Relaxed structures: Ba3Zr on amorphous ZrO2

The learned potential PET-MAD made the oxide and the electrode by melting and quenching. DFT then relaxed the atoms toward forces of 0.1 eV/Å.

A periodic stack of oxide and electrode (Ba17O84Zr48), relaxed in r2SCAN:
149
Lattice="10.5 0 0 0 10.5 0 0 0 25.612" pbc="T T T"
Zr 3.469 2.389 0.033
O 8.267 8.12 0.272
Zr 4.346 9.283 0.276
Zr 9.83 9.507 0.271
Zr 0.816 6.019 0.38
Zr 10.237 2.401 0.533
Zr 7.108 1.106 1.048
O 3.659 0.645 1.121
O 5.383 2.902 1.179
O 0.457 4.187 1.201
O 0.316 7.869 1.238
O 0.44 0.547 1.272
O 8.209 2.846 1.267
Zr 6.787 4.453 1.659
O 5.708 8.857 1.813
O 8.287 10.092 1.752
O 4.977 5.732 1.946
O 2.804 2.857 1.997
O 2.088 6.129 2.098
O 2.932 8.938 2.053
Zr 7.608 8.173 2.212
O 8.018 5.952 2.363
Zr 2.153 0.312 2.498
Zr 4.389 7.494 2.757
O 6.228 1.109 2.864
Zr 1.619 4.207 3.083
Zr 4.625 2.609 3.246
Zr 1.043 7.62 3.245
O 0.422 2.689 3.576
O 6.206 3.954 3.655
O 9.208 8.015 3.666
O 0.951 9.659 3.696
O 6.301 7.44 3.835
O 0.268 5.729 3.907
O 3.326 1.023 4.003
O 9.044 0.71 4.144
Zr 8.765 5.97 4.233
O 2.889 7.432 4.259
O 3.199 3.928 4.382
Zr 7.064 0.605 4.678
O 5.488 9.804 5.107
O 5.454 2.011 5.152
O 8.676 4.141 5.177
Zr 9.933 9.613 5.172
Zr 9.872 2.381 5.285
O 0.592 7.933 5.658
Zr 6.426 8.008 5.74
Zr 4.008 0.487 5.927
Zr 6.617 3.614 5.874
O 7.955 9.493 5.902
O 7.852 6.551 5.953
O 7.844 1.941 6.062
Zr 2.609 7.725 6.204
O 10.377 0.638 6.419
O 0.758 3.479 6.353
Zr 2.732 4.006 6.485
O 4.689 7.487 6.517
O 4.891 4.239 6.765
O 2.766 9.665 6.758
O 3.198 2.015 6.991
O 2.306 5.928 7.059
Ba 10.081 5.59 7.519
Ba 7.934 0.5 8.249
Ba 1.449 0.744 8.522
Zr 4.729 2.741 8.451
Ba 4.745 6.182 8.726
Zr 7.417 3.417 10.057
Zr 2.456 3.731 10.513
Zr 9.971 3.605 11.013
Zr 5.063 3.562 11.31
Ba 7.88 6.781 11.364
Ba 1.615 7.016 11.502
Ba 5.001 0.131 11.818
Ba 9.59 0.17 12.726
Zr 7.551 3.349 12.895
Ba 2.09 2.87 13.63
Ba 4.783 6.081 13.772
Ba 9.661 5.421 14.376
Ba 1.756 7.915 16.872
Ba 4.217 0.705 17.047
Ba 8.751 1.561 17.079
Ba 5.823 4.464 17.3
Ba 7.832 8.537 17.474
Ba 1.517 3.776 17.663
O 10.191 8.119 18.345
O 4.063 2.915 18.355
O 8.006 5.948 19.043
O 2.245 9.581 19.033
O 7.347 2.443 19.15
O 4.849 5.965 19.059
O 1.639 6.334 19.075
O 0.438 1.597 19.241
Zr 0.204 10.056 19.279
O 4.679 0.602 19.617
O 10.106 4.337 19.576
Zr 10.014 6.609 19.699
O 8.725 10.398 19.739
O 6.632 9.011 19.933
Zr 8.126 4.042 19.993
Zr 6.731 0.621 20.135
O 2.196 3.789 20.075
Zr 3.221 5.919 20.202
Zr 3.908 2.588 20.32
Zr 6.401 6.96 20.257
Zr 3.469 9.768 20.596
O 4.284 7.829 20.688
Zr 0.573 2.805 20.865
O 10.387 8.587 20.933
O 6.583 4.89 20.962
O 2.65 1.287 21.372
O 5.644 2.225 21.478
O 4.057 4.362 21.528
Zr 8.375 8.895 21.463
O 9.064 3.252 21.71
O 10.309 6.163 21.711
O 2.636 6.598 22.115
O 7.511 0.332 22.163
O 2.264 9.26 22.245
O 4.921 9.881 22.247
O 0.071 1.193 22.3
O 6.671 7.617 22.293
O 1.182 3.814 22.622
Zr 0.787 7.849 22.729
Zr 5.976 4.146 22.763
Zr 4.526 7.868 22.887
Zr 8.743 1.67 23.213
Zr 2.787 4.823 23.25
O 7.788 5.219 23.189
Zr 1.732 0.531 23.346
Zr 5.41 1.044 23.32
Zr 9.823 4.892 23.297
O 9.139 8.121 23.275
O 4.82 5.773 23.477
O 6.94 2.536 23.71
O 4.345 3.035 23.823
O 1.117 6.093 23.973
O 3.593 0.59 24.224
Zr 7.603 6.987 24.277
O 0.673 9.525 24.264
O 9.664 3.15 24.371
O 3.313 7.904 24.629
O 5.743 7.959 24.726
O 1.552 2.03 24.959
O 8.931 0.789 25.1
O 9.442 5.895 25.071
O 5.979 0.302 25.183
O 2.95 4.835 25.324
O 6.537 5.513 25.542
Zr 4.553 6.223 25.605

A periodic stack of oxide and electrode (Ba17O84Zr48), relaxed in r2SCAN:
149
Lattice="10.5 0 0 0 10.5 0 0 0 25.7147" pbc="T T T"
Zr 6.9 5.268 0.392
Zr 9.364 2.997 0.455
Zr 1.951 3.794 0.507
O 3.044 0.464 0.596
O 0.201 4.885 1.05
O 3.141 5.551 0.974
O 0.402 7.433 0.979
Zr 9.297 8.715 1.172
O 8.444 1.276 1.294
O 0.368 10.022 1.276
O 0.596 2.349 1.371
O 5.879 1.109 1.61
O 8.069 4.01 1.67
Zr 2.126 9.062 1.694
O 3.341 3.171 2.008
Zr 3.902 1.205 2.284
O 5.98 5.184 2.328
O 4.043 9.413 2.474
O 8.809 7.262 2.564
Zr 0.074 0.922 2.8
Zr 4.011 5.265 2.803
Zr 0.201 6.253 2.766
O 8.908 9.823 2.96
O 2.034 0.361 3.059
Zr 7.321 0.925 3.066
O 1.587 7.908 3.247
O 8.979 1.982 3.698
Zr 7.646 4.353 3.663
O 9.602 4.829 3.759
O 1.915 5.449 3.771
O 4.508 7.006 3.897
O 6.452 2.624 3.97
O 6.668 9.7 4.081
O 1.108 2.505 4.279
Zr 4.705 9.064 4.312
O 4.326 0.933 4.355
Zr 8.287 8.197 4.382
O 4.154 4.394 4.626
O 7.398 6.219 4.833
O 10.161 7.161 4.768
O 0.181 0.203 4.967
Zr 2.206 0.826 5.249
Zr 1.751 7.399 5.342
Zr 1.888 4.046 5.353
O 2.958 9.241 5.358
Zr 9.816 2.262 5.61
Zr 5.126 2.681 5.641
O 8.296 3.701 5.698
Zr 5.179 6.156 5.76
Zr 9.411 5.453 5.973
O 5.571 8.17 6.142
O 8.805 9.021 6.087
O 3.116 2.533 6.255
O 0.976 5.609 6.347
O 3.34 6.569 6.418
O 5.714 4.422 6.67
O 5.938 1.575 6.992
Zr 10.463 10.043 6.97
O 1.056 8.303 7.055
O 9.176 1.226 7.246
Ba 7.007 9.93 7.563
O 8.882 5.654 7.874
Ba 3.486 8.781 7.972
Ba 7.512 3.232 8.208
Ba 1.786 2.283 8.668
Ba 0.581 6.449 8.939
Ba 7.36 6.398 10.081
Ba 8.812 0.174 11.814
Zr 9.656 4.131 12.307
Ba 2.605 5.39 12.624
Ba 1.986 0.445 12.736
Zr 9.718 7.136 12.737
Ba 5.825 2.844 13.038
Ba 5.647 8.418 13.137
Zr 7.701 5.405 14.239
Zr 9.175 2.826 14.796
Zr 10.412 5.49 14.851
Ba 2.042 8.399 16.15
Ba 8.446 8.27 16.284
Ba 1.796 3.163 16.662
Ba 5.274 0.893 16.889
Zr 8.867 4.425 17.208
Ba 8.865 0.919 17.945
Ba 5.136 5.602 18.2
O 0.192 4.784 18.28
O 4.547 9.208 18.272
O 1.575 8.059 18.675
O 2.913 4.119 18.972
O 5.524 2.31 19.075
O 8.448 3.223 19.118
O 8.33 8.402 19.116
Zr 1.731 5.797 19.36
Zr 6.399 9.075 19.418
Zr 10.324 8.736 19.708
Zr 3.163 9.013 19.7
O 2.969 0.723 20.038
O 6.233 7.085 20.104
O 10.02 0.218 20.216
Zr 3.867 2.8 20.179
Zr 9.802 4.497 20.195
O 3.526 7.005 20.192
O 10.312 6.674 20.36
Zr 6.874 3.134 20.509
O 6.953 0.068 20.632
O 5.217 4.374 20.642
Zr 8.117 6.85 20.948
O 4.81 9.116 20.984
O 1.52 9.09 21.175
O 1.805 5.446 21.49
O 7.98 4.71 21.618
O 9.256 8.561 21.672
Zr 1.764 0.661 21.806
O 5.304 2.13 21.817
O 10.499 3.248 21.769
O 8.055 2.093 21.902
O 2.642 2.664 21.911
Zr 4.785 6.991 21.884
Zr 8.91 0.132 21.965
Zr 5.535 0.104 22.236
Zr 0.929 7.33 22.358
O 6.865 7.093 22.657
O 3.298 0.117 22.935
O 0.096 0.566 22.881
Zr 1.518 4.096 22.946
O 10.188 5.532 23.01
O 2.867 7.376 22.986
Zr 8.953 3.541 23.115
O 4.411 5.322 23.222
O 7.225 10.116 23.261
O 4.986 8.587 23.449
Zr 4.753 3.247 23.64
O 0.176 7.826 24.072
O 5.291 1.2 24.243
Zr 6.839 8.194 24.442
O 2.991 3.198 24.542
O 0.252 3.334 24.529
O 8.302 2.109 24.567
O 1.764 5.457 24.612
Zr 3.543 6.557 24.807
Zr 3.944 9.99 24.812
O 8.568 4.647 24.93
Zr 10.178 6.115 25.023
O 5.943 3.844 25.068
O 5.583 6.693 25.392
Zr 7.036 0.734 25.451
O 8.212 9.565 25.456
O 8.246 7.011 25.636
O 5.74 9.554 25.614
O 3.001 8.347 25.657

A periodic stack of oxide and electrode (Ba17O84Zr48), relaxed in r2SCAN:
149
Lattice="10.5 0 0 0 10.5 0 0 0 25.2575" pbc="T T T"
Zr 3.977 4.194 0.088
Zr 7.333 2.52 0.214
Zr 7.364 9.784 0.152
O 5.59 5.399 0.434
O 9.178 3.659 0.461
O 1.505 8.239 0.47
O 2.479 5.443 0.657
O 0.714 0.929 0.906
O 8.411 0.939 1.067
O 5.807 0.669 1.171
O 9.646 9.192 1.272
O 3.269 10.437 1.342
Zr 6.046 7.045 1.553
O 4.464 8.275 1.645
O 1.047 3.356 1.759
O 7.943 6.03 1.862
O 10.467 5.966 2.005
Zr 2.405 1.755 2.121
O 3.941 3.348 2.076
O 7.095 3.286 2.163
O 6.999 8.863 2.184
Zr 2.244 8.757 2.252
Zr 9.78 0.525 2.479
Zr 8.956 4.318 2.635
Zr 9.307 7.632 2.587
Zr 1.693 5.061 2.733
Zr 5.193 9.903 2.736
O 2.602 6.865 2.831
O 1.415 0.103 3.171
Zr 5.555 2.476 3.168
O 4.022 1.06 3.457
O 9.517 2.314 3.453
O 0.545 8.199 3.542
O 5.595 6.584 3.566
O 6.531 0.713 3.792
O 3.669 9.074 4.033
O 0.087 4.633 4.142
O 9.123 9.933 4.065
O 2.107 2.446 4.203
O 7.839 4.826 4.479
O 2.957 5.07 4.545
Zr 3.845 6.922 4.479
O 8.759 7.344 4.564
Zr 2.54 0.31 5.02
O 5.396 3.226 4.951
Zr 0.267 2.707 5.163
Zr 6.764 6.779 5.351
Zr 7.569 10.401 5.385
Zr 10.494 8.873 5.5
O 6.361 8.875 5.578
O 0.538 0.765 5.72
Zr 9.421 5.593 5.714
Zr 3.38 3.407 5.809
O 1.961 9.079 6.005
Zr 7.156 3.551 6.116
O 3.559 1.369 6.408
O 9.282 3.461 6.4
O 4.553 6.756 6.356
O 1.493 3.636 6.53
O 7.235 1.495 6.599
O 10.495 7.093 6.616
O 9.01 9.623 6.755
O 7.821 5.701 7.023
O 4.041 4.233 7.496
Ba 4.501 9.082 7.467
Zr 5.757 5.506 7.8
Ba 2.019 5.883 7.908
Ba 9.408 1.379 8.192
Ba 8.62 7.728 8.673
Ba 4.742 2.141 8.928
Zr 5.075 6.904 10.533
Ba 7.091 4.322 11.581
Ba 2.397 9.081 11.717
Zr 6.344 9.082 11.876
Ba 2.313 4.678 12.324
Ba 9.075 7.345 12.958
Ba 9.115 0.977 13.38
Zr 4.989 7.062 13.416
Ba 4.686 1.271 13.582
Zr 5.932 8.935 15.009
Ba 5.508 4.724 16.229
Ba 2.232 8.261 16.164
Ba 9.973 4.709 16.398
Ba 8.663 8.389 16.476
Ba 2.196 1.946 17.161
O 0.993 6.291 17.866
Zr 5.72 7.59 18.238
O 3.061 4.084 18.37
O 2.007 10.152 18.366
O 6.357 3.547 18.488
Ba 7.169 1.142 18.695
O 3.669 7.911 18.697
O 4.363 1.511 18.875
O 9.812 8.515 18.887
Zr 2.724 6.114 19
Zr 3.998 9.991 18.98
O 0.165 1.69 19.054
O 9.272 4.609 19.172
Zr 7.252 5.164 19.465
Zr 0.324 10.148 19.544
Zr 4.54 3.504 19.568
Zr 10.269 6.54 19.609
O 5.854 9.419 19.835
Zr 7.929 8.406 20.132
Zr 10.329 3.177 20.342
O 6.364 6.861 20.33
O 1.556 7.659 20.349
O 8.869 10.363 20.417
O 1.01 4.953 20.579
O 3.686 5.413 20.7
O 3.492 10.092 21.037
O 6.038 4.235 21.077
O 9.228 7.131 21.325
O 3.728 2.811 21.398
O 1.026 10.235 21.403
O 6.547 1.194 21.474
O 8.942 2.468 21.473
O 1.273 2.645 21.721
Zr 5.274 6.159 22.011
Zr 2.22 8.373 22.047
Zr 5.471 9.856 22.048
Zr 2.487 1.073 22.124
Zr 2.376 4.434 22.08
O 4.383 7.994 22.199
O 7.351 9.1 22.162
Zr 8.563 0.682 22.357
Zr 5.799 2.77 22.641
O 4.451 1.057 22.921
O 2.303 6.444 22.909
O 6.979 6.286 22.976
Zr 8.669 7.625 23.232
O 4.305 4.584 23.259
O 0.55 8.245 23.334
O 10.385 1.258 23.723
O 7.275 3.714 23.714
O 2.377 10.263 23.755
O 7.318 1.108 23.927
O 1.236 4.292 23.867
O 8.974 9.618 24.005
O 5.552 9.675 24.256
O 9.711 6.143 24.364
Zr 1.171 6.444 24.597
Zr 0.417 9.877 24.698
O 5.264 2.569 24.823
Zr 7.777 5.457 24.799
Zr 4.274 0.633 24.936
Zr 0.487 2.782 24.997
O 7.347 7.696 25.148
O 2.699 2.326 25.165

A periodic stack of oxide and electrode (Ba17O84Zr48), relaxed in r2SCAN:
149
Lattice="10.5 0 0 0 10.5 0 0 0 25.7509" pbc="T T T"
Zr 7.294 8.32 0.111
O 8.792 2.751 0.223
O 6.22 3.493 0.178
Zr 7.944 4.913 0.2
Zr 6.898 1.427 0.362
Zr 4.659 4.861 0.531
O 8.187 10.162 0.515
Zr 4.072 9.675 0.608
O 0.081 1.105 1.12
O 8.534 6.909 1.161
O 0.663 3.619 1.388
O 3.303 6.085 1.413
O 2.744 0.596 1.487
O 3.518 3.502 1.517
O 5.842 8.581 1.621
O 0.03 8.919 1.551
O 5.301 0.807 1.691
O 0.615 6.315 1.772
O 5.742 5.677 2.078
O 8.151 4.242 2.184
Zr 9.453 2.543 2.325
O 3.283 8.71 2.324
O 7.668 1.471 2.351
Zr 1.981 4.846 2.361
Zr 1.187 10.332 2.671
Zr 3.756 1.862 2.863
Zr 4.557 7.224 2.887
Zr 9.64 7.507 2.871
Zr 6.655 10.304 3.132
O 10.204 1.004 3.592
Zr 6.768 4.741 3.651
O 8.218 8.918 3.655
O 5.218 3.284 3.94
O 2.557 3.442 3.888
O 10.252 3.629 3.983
O 2.946 6.151 3.975
O 8.136 6.299 4
O 2.319 0.946 4.063
O 5.048 0.719 4.217
O 5.598 8.657 4.188
O 0.448 8.966 4.215
O 0.114 6.449 4.313
O 5.548 6.069 4.719
O 7.531 0.612 4.928
Zr 9.449 10.22 5.138
Zr 1.012 2.488 5.157
O 7.593 3.654 5.21
Zr 3.722 4.536 5.324
Zr 9.549 5.069 5.387
Zr 1.723 7.125 5.361
Zr 7.206 7.619 5.431
Zr 6.143 2.124 5.528
Zr 4.533 9.646 5.669
O 2.869 8.703 6.093
O 0.083 0.934 6.22
O 8.543 8.896 6.417
O 4.992 3.504 6.596
O 8.162 6.19 6.591
O 10.353 3.658 6.7
O 3.072 5.904 6.737
O 5.16 0.666 6.829
O 5.744 8.403 6.755
Zr 1.421 4.797 7.457
Ba 6.795 4.674 8.07
Ba 6.983 10.004 8.389
Ba 9.755 7.455 8.53
Ba 9.959 1.911 8.615
Ba 3.7 2.023 8.59
Ba 3.685 7.607 8.594
Zr 0.929 4.592 10.757
Zr 0.969 9.856 10.938
Zr 1.363 7.209 11.525
Zr 1.355 1.946 11.636
Ba 4.217 4.663 12.118
Ba 8.103 2.203 12.294
Ba 8.095 7.067 12.255
Ba 4.148 9.804 12.708
Ba 0.346 9.76 14.104
Ba 0.778 4.594 14.289
Ba 5.333 4.97 17.136
Ba 9.765 1.814 17.225
Ba 9.065 6.635 17.265
Ba 5.141 1.108 17.434
Ba 2.242 8.271 17.514
O 4.161 6.809 18.303
Zr 5.601 8.37 18.526
O 7.858 1.565 18.928
O 7.36 5.33 19.076
O 0.627 2.591 19.264
O 5.393 3.215 19.252
O 0.693 9.759 19.328
O 0.248 6.441 19.383
O 3.068 1.081 19.566
O 5.739 10.282 19.564
Zr 7.46 3.415 19.756
Zr 0.657 4.468 20.039
O 2.762 4.627 20.039
Zr 7.731 10.234 19.957
Zr 1.039 0.982 20.447
Zr 4.145 6.723 20.421
Zr 7.316 6.924 20.367
Zr 3.78 2.838 20.467
Zr 0.511 8.117 20.508
O 2.57 8.129 20.462
Zr 3.912 9.867 20.564
O 8.915 8.556 20.668
O 9.186 4.09 20.877
O 9.566 0.825 21.001
O 1.947 2.475 21.674
O 6.996 2.774 21.697
O 5.816 6.307 21.667
O 4.492 1.097 21.864
O 0.763 5.186 22.041
O 2.115 10.315 22.007
O 7.277 10.269 21.994
O 4.211 3.81 22.19
O 8.457 6.678 22.306
O 4.576 8.905 22.38
O 3.374 6.742 22.547
O 0.417 8.256 22.518
Zr 8.575 1.597 22.581
Zr 9.276 4.925 22.814
Zr 8.764 8.695 22.815
Zr 2.522 4.94 23.074
Zr 5.547 10.497 23.337
Zr 2.731 1.516 23.415
O 9.82 2.928 23.4
Zr 5.82 3.353 23.442
Zr 2.471 8.557 23.395
Zr 5.295 6.994 23.608
O 9.276 0.005 23.698
O 7.518 4.468 23.84
O 6.847 8.454 23.796
O 7.031 1.583 24.001
O 4.573 1.975 24.277
O 2.079 3.409 24.348
O 4.546 5.048 24.253
O 3.433 10.257 24.305
O 1.031 1.049 24.52
O 1.754 6.274 24.452
O 9.28 8.164 24.811
O 9.771 5.237 24.947
O 4.101 7.971 24.934
O 1.333 8.819 25.099
Zr 0.325 2.788 25.266
O 5.85 10.189 25.341
O 6.456 6.37 25.368
Zr 10.227 10.11 25.477
Zr 0.351 6.983 25.634

A periodic stack of oxide and electrode (Ba17O84Zr48), relaxed in r2SCAN:
149
Lattice="10.5 0 0 0 10.5 0 0 0 25.3402" pbc="T T T"
O 8.082 6.488 0.133
Zr 2.348 7.868 0.141
Zr 2.295 2.863 0.175
Zr 7.388 3.497 0.326
Zr 9.781 0.122 0.396
Zr 9.972 5.763 0.76
O 3.442 1.405 1.021
O 5.838 10.089 1.084
O 0.881 4.158 1.223
O 0.775 1.466 1.313
O 8.613 1.85 1.277
O 5.966 2.213 1.355
O 3.501 4.134 1.431
O 6.058 4.795 1.445
O 1.139 6.806 1.385
O 3.092 9.29 1.367
O 3.782 6.769 1.5
O 6.43 7.65 1.734
O 8.698 4.414 1.961
O 8.72 9.843 2.102
Zr 7.051 0.651 2.31
O 9.327 6.955 2.389
Zr 4.71 8.605 2.429
Zr 10.143 2.861 2.508
Zr 2.296 5.488 2.461
Zr 2.379 0.593 2.645
Zr 7.43 6.104 2.555
Zr 5.237 3.488 2.946
O 3.81 1.947 3.524
Zr 9.595 8.597 3.625
O 0.77 9.892 3.64
O 5.995 9.927 3.625
O 1.226 2.122 3.665
O 0.686 4.651 3.726
O 3.494 9.703 3.789
O 6.418 1.99 3.893
O 3.732 4.579 3.953
O 6.598 4.834 4.042
O 9.155 1.999 4.143
O 2.305 6.846 4.071
O 5.109 7.514 4.302
O 7.822 7.149 4.363
O 8.559 9.685 4.947
Zr 4.601 0.659 5.054
Zr 2.57 3.028 5.096
O 0.155 7.752 5.205
Zr 6.691 8.771 5.24
Zr 0.272 0.985 5.313
Zr 0.623 5.808 5.337
Zr 2.174 8.958 5.273
Zr 3.923 6.197 5.378
Zr 7.687 1.818 5.639
Zr 7.335 5.624 5.892
O 6.382 0.299 6.15
O 4.169 2.36 6.126
O 2.284 4.938 6.13
O 1.012 2.569 6.281
O 9.377 5.403 6.278
O 3.064 7.611 6.544
O 0.904 9.947 6.469
O 7.359 3.542 6.58
O 5.378 5.562 6.629
O 9.209 1.214 6.781
O 7.088 7.62 6.854
Ba 9.388 9.044 7.651
Ba 9.891 3.415 8.098
Ba 5.128 3.503 8.184
Ba 4.833 8.305 8.294
Ba 2.463 1.432 11.467
Ba 7.852 1.389 11.544
Ba 7.99 5.967 11.456
Ba 2.158 6.085 11.571
Ba 9.994 9.175 12.993
Zr 10.4 3.637 13.138
Ba 5.159 8.571 13.237
Ba 5.557 3.678 13.883
Zr 10.384 6.147 14.573
Zr 2.373 4.867 14.959
Zr 2.173 7.839 15.307
Ba 1.979 0.589 15.354
Ba 7.588 6.256 16.492
Ba 9.658 2.889 16.729
Ba 5.909 10.435 16.838
Zr 4.138 6.349 17.11
Zr 1.219 6.181 17.41
Ba 9.541 9.095 17.733
Ba 3.413 2.997 17.839
O 2.191 0.522 17.965
Zr 2.772 9.008 18.475
O 9.693 0.939 18.893
O 2.877 6.948 18.88
O 0.8 2.996 18.975
O 4.525 5.027 18.953
O 10.391 6.719 19.073
O 4.618 9.692 19.066
O 7.018 6.5 19.196
O 6.894 0.233 19.295
O 8.473 3.736 19.28
Zr 1.156 1.127 19.628
Zr 6.498 4.615 19.553
O 1.048 9.32 19.658
Zr 10.246 4.678 19.774
Zr 6.545 8.428 19.832
Zr 8.111 1.648 19.936
O 3.208 1.882 20.261
O 6.261 2.557 20.497
O 8.523 8.651 20.514
Zr 4.971 0.68 20.583
Zr 3.703 5.949 20.605
Zr 0.105 7.793 20.806
O 4.882 7.553 21.001
O 0.543 3.814 21.437
O 5.609 4.99 21.353
O 1.847 6.774 21.383
O 9.731 6.098 21.62
O 6.246 9.736 21.58
O 3.529 10.098 21.678
O 8.633 1.117 21.794
O 1.114 1.236 21.773
O 3.062 4.48 21.902
Zr 2.78 2.505 22.242
O 8.116 3.843 22.249
O 10.328 9.159 22.405
Zr 8.294 9.576 22.427
O 4.77 1.831 22.454
Zr 6.11 3.403 22.582
Zr 4.547 8.726 22.692
Zr 1.16 5.347 22.828
Zr 9.871 2.811 22.91
O 7.598 7.723 23.155
Zr 8.545 5.671 23.35
Zr 1.384 10.258 23.299
O 2.668 8.642 23.617
O 1.341 3.396 23.747
O 2.749 1.186 23.992
O 5.451 9.915 24.024
O 10.321 1.075 24.067
O 6.714 2.147 24.243
O 6.446 4.791 24.151
O 10.434 6.325 24.212
O 4.117 3.4 24.416
O 2.716 5.925 24.474
O 5.109 7.328 24.457
O 8.254 9.77 24.59
O 9.125 3.975 24.67
Zr 4.944 1.171 24.868
Zr 6.864 8.26 25.082
Zr 4.547 5.383 25.183
O 0.773 9.359 25.23

A periodic stack of oxide and electrode (Ba17O84Zr48), relaxed in r2SCAN:
149
Lattice="10.5 0 0 0 10.5 0 0 0 25.4724" pbc="T T T"
O 7.905 7.195 0.026
Zr 6.327 8.603 0.061
Zr 1.105 6.477 0.239
Zr 3.756 0.137 0.254
Zr 7.821 1.844 0.342
Zr 3.653 3.544 0.657
O 7.549 4.084 0.803
O 5.614 6.786 1.037
O 7.109 10.317 0.981
O 1.825 2.744 1.052
O 9.793 2.447 1.161
O 10.461 4.993 1.186
O 4.604 9.094 1.274
O 2.054 0.191 1.458
O 4.598 1.778 1.51
O 2.14 7.571 1.602
O 3.871 4.987 2.002
O 10.191 10.334 2.005
Zr 8.989 4.062 2.248
O 7.525 1.931 2.442
Zr 4.082 7.173 2.402
Zr 0.977 1.804 2.603
Zr 8.216 10.181 2.725
O 8.122 8.219 2.822
Zr 1.403 9.122 2.803
Zr 5.524 1.606 3.337
O 2.488 2.899 3.591
O 10.126 3.035 3.678
O 3.239 8.811 3.711
O 8.728 5.271 3.85
O 2.622 6.236 3.864
O 0.315 7.813 3.938
O 5.251 6.626 4.021
O 6.598 10.498 4.025
O 1.37 0.406 4.204
O 5.603 3.43 4.152
Zr 3.67 4.515 4.18
Zr 8.918 7.212 4.325
O 4.076 0.97 4.711
O 9.1 10.189 4.667
Zr 10.171 4.048 5.472
Zr 1.619 6.794 5.513
Zr 2.478 2.289 5.615
Zr 3.415 9.673 5.553
O 1.763 4.499 5.665
Zr 5.518 7.27 5.835
O 7.592 7.921 5.769
Zr 0.179 0.045 5.939
O 10.135 6.173 5.885
Zr 7.37 10.18 5.965
O 0.335 2.129 6.247
Zr 6.377 3.628 6.184
O 1.307 8.838 6.226
O 4.164 3.33 6.328
O 5.364 9.41 6.261
O 3.52 7.534 6.366
O 6.822 1.566 6.505
O 8.439 3.925 6.556
O 6.104 5.6 6.815
O 2.531 0.522 6.867
O 9.095 10.293 7.199
Ba 8.446 6.364 7.941
Ba 3.76 5.187 8.14
Ba 4.757 1.256 8.222
Ba 8.877 2.018 8.45
Ba 1.833 8.949 8.958
Ba 0.72 4.818 10.878
Ba 6.224 8.834 11.647
Ba 6.621 4.549 11.965
Ba 3.229 2.181 12.433
Zr 3.271 5.948 13.086
Ba 9.449 1.614 13.396
Ba 9.828 7.651 13.536
Ba 3.005 9.193 13.826
Zr 0.974 4.559 14.26
Zr 5.357 6.133 15.187
Zr 3.588 4.029 15.296
Zr 2.499 6.564 16.016
Ba 8.744 4.957 16.787
Ba 1.497 1.925 17.106
Ba 5.683 1.921 17.288
Ba 5.769 8.568 17.737
Ba 0.395 8.92 17.918
Zr 4.451 5.323 18.077
O 10.351 3.576 18.218
O 2.616 6.619 18.334
O 10.029 6.583 18.713
O 8.085 8.727 18.688
O 9.987 0.826 18.937
O 3.618 1.464 18.946
Zr 1.072 5.115 18.938
O 7.571 2.014 19.132
O 5.225 3.728 19.281
Zr 8.155 0.054 19.625
O 5.052 6.606 19.756
O 2.377 9.151 19.848
O 5.955 10.225 19.898
Zr 10.34 2.538 20.052
Zr 3.314 3.197 20.091
Zr 8.747 7.297 20.133
Zr 7.032 3.615 20.197
Zr 3.863 0.125 20.444
Zr 3.231 7.248 20.37
O 9.848 9.078 20.39
O 10.307 4.606 20.571
O 2.284 5.36 20.64
O 7.739 5.497 20.68
O 7.105 7.981 21.394
O 8.694 2.891 21.531
O 4.516 8.723 21.606
Zr 0.876 9.391 21.628
O 7.996 0.271 21.681
O 0.265 1.092 21.674
O 5.984 4.098 21.947
Zr 6.065 6.304 21.945
O 5.095 1.076 21.961
O 9.631 6.908 21.991
O 1.941 7.69 22.085
O 4.004 6.266 22.207
O 2.595 10.418 22.198
O 3.381 3.501 22.284
Zr 6.285 9.78 22.258
Zr 9.403 4.755 22.393
Zr 2.129 1.867 22.689
O 0.833 3.634 22.812
Zr 2.254 5.303 22.837
Zr 9.217 1.28 23.034
Zr 5.254 2.679 23.221
O 10.243 9.484 23.309
O 7.668 5.739 23.371
Zr 3.598 8.251 23.442
Zr 9.028 7.708 23.824
O 7.517 9.076 23.799
O 5.544 7.19 23.908
O 0.028 5.654 24.032
O 6.818 1.733 24.056
O 9.088 3.119 24.103
O 5.008 9.726 24.186
O 0.784 1.454 24.288
O 3.642 1.852 24.395
O 2.603 6.765 24.382
O 2.388 9.504 24.684
O 5.145 4.141 24.787
O 2.254 4.46 24.857
O 9.07 0.524 24.962
Zr 0.407 3.44 25.062
Zr 6.621 5.578 25.212
O 10.421 8.062 25.413
Zr 0.443 10.124 25.364
